Relaxed structures: AlSb/GaAs0.0625Sb0.9375 on InAs(110)

Each layer is strained to the substrate's lattice, and an alloy is one quasirandom cell.

A superlattice of the two layers (Al32As2Ga32Sb62), relaxed in r2SCAN:
128
Lattice="8.6069 0 0 0 12.172 0 0 0 34.7794" pbc="T T T"
Al 0 0 1.081
Al 4.303 0.005 1.115
Sb 2.155 4.559 1.11
Sb 6.452 4.559 1.11
Al 0 6.095 1.12
Al 4.303 6.11 1.097
Sb 2.154 10.633 1.105
Sb 6.453 10.633 1.105
Sb 0 1.507 3.286
Sb 4.303 1.508 3.31
Al 2.152 3.051 3.302
Al 6.454 3.051 3.302
Sb 0 7.595 3.315
Sb 4.303 7.595 3.306
Al 2.151 9.136 3.305
Al 6.455 9.136 3.305
Al 0 0.012 5.494
Al 4.303 0.008 5.505
Sb 2.151 4.551 5.5
Sb 6.456 4.551 5.5
Al 0 6.092 5.506
Al 4.303 6.092 5.502
Sb 2.151 10.641 5.5
Sb 6.456 10.641 5.5
Sb 0 1.508 7.698
Sb 4.303 1.51 7.698
Al 2.151 3.05 7.696
Al 6.456 3.05 7.696
Sb 0 7.596 7.698
Sb 4.303 7.596 7.698
Al 2.151 9.139 7.696
Al 6.456 9.139 7.696
Al 0 0.011 9.902
Al 4.303 0.008 9.892
Sb 2.151 4.551 9.892
Sb 6.456 4.551 9.892
Al 0 6.092 9.891
Al 4.303 6.092 9.894
Sb 2.151 10.64 9.892
Sb 6.456 10.64 9.892
Sb 0 1.505 12.111
Sb 4.303 1.508 12.088
Al 2.152 3.05 12.088
Al 6.455 3.05 12.088
Sb 0 7.595 12.084
Sb 4.303 7.596 12.09
Al 2.151 9.136 12.085
Al 6.456 9.136 12.085
Al 4.303 0.003 14.282
Sb 2.155 4.557 14.279
Sb 6.452 4.557 14.279
Al 0 6.093 14.279
Al 4.303 6.105 14.296
Sb 2.154 10.63 14.285
Sb 6.453 10.63 14.285
Al 0 12.169 14.315
Sb 0 1.504 16.52
Sb 4.303 1.506 16.473
Al 2.149 3.044 16.466
Al 6.458 3.044 16.466
Sb 0 7.592 16.475
Sb 4.303 7.591 16.514
Al 2.144 9.143 16.493
Al 6.463 9.143 16.493
Ga 0 6.084 18.646
Ga 4.303 0.002 18.653
Sb 2.131 4.533 18.662
Sb 6.476 4.533 18.662
Ga 4.303 6.045 18.676
Sb 2.131 10.686 18.666
Sb 6.476 10.686 18.666
Ga 0 0.089 18.775
As 0 1.528 20.817
Sb 4.303 1.526 20.798
Ga 2.056 2.965 20.803
Ga 6.551 2.965 20.803
Sb 0 7.613 20.793
Sb 4.303 7.608 20.797
Ga 2.154 9.135 20.797
Ga 6.453 9.135 20.797
Ga 4.303 0.001 22.946
Ga 0 0.078 22.859
Sb 2.135 4.542 22.934
Sb 6.472 4.542 22.934
Ga 0 6.088 22.946
Ga 4.303 6.066 22.935
Sb 2.136 10.677 22.933
Sb 6.471 10.677 22.933
Sb 0 1.52 25.102
Sb 4.303 1.525 25.101
Ga 2.145 3.046 25.102
Ga 6.462 3.046 25.102
Sb 0 7.61 25.1
Sb 4.303 7.613 25.1
Ga 2.134 9.157 25.101
Ga 6.473 9.157 25.101
Ga 4.303 0.001 27.257
Ga 0 0.076 27.343
Sb 2.135 4.543 27.269
Sb 6.472 4.543 27.269
Ga 0 6.088 27.255
Ga 4.303 6.066 27.265
Sb 2.136 10.676 27.271
Sb 6.471 10.676 27.271
As 0 1.528 29.383
Sb 4.303 1.525 29.405
Ga 2.056 2.966 29.402
Ga 6.551 2.966 29.402
Sb 0 7.609 29.41
Sb 4.303 7.605 29.403
Ga 2.153 9.132 29.408
Ga 6.454 9.132 29.408
Ga 0 0.093 31.43
Sb 2.132 4.537 31.543
Sb 6.475 4.537 31.543
Ga 4.303 6.051 31.532
Sb 2.132 10.689 31.536
Sb 6.475 10.689 31.536
Ga 4.303 0.007 31.556
Ga 0 6.087 31.564
Sb 0 1.524 33.669
Sb 4.303 1.528 33.718
Ga 2.148 3.05 33.718
Ga 6.459 3.05 33.718
Sb 0 7.613 33.716
Sb 4.303 7.618 33.675
Ga 2.141 9.151 33.69
Ga 6.466 9.151 33.69
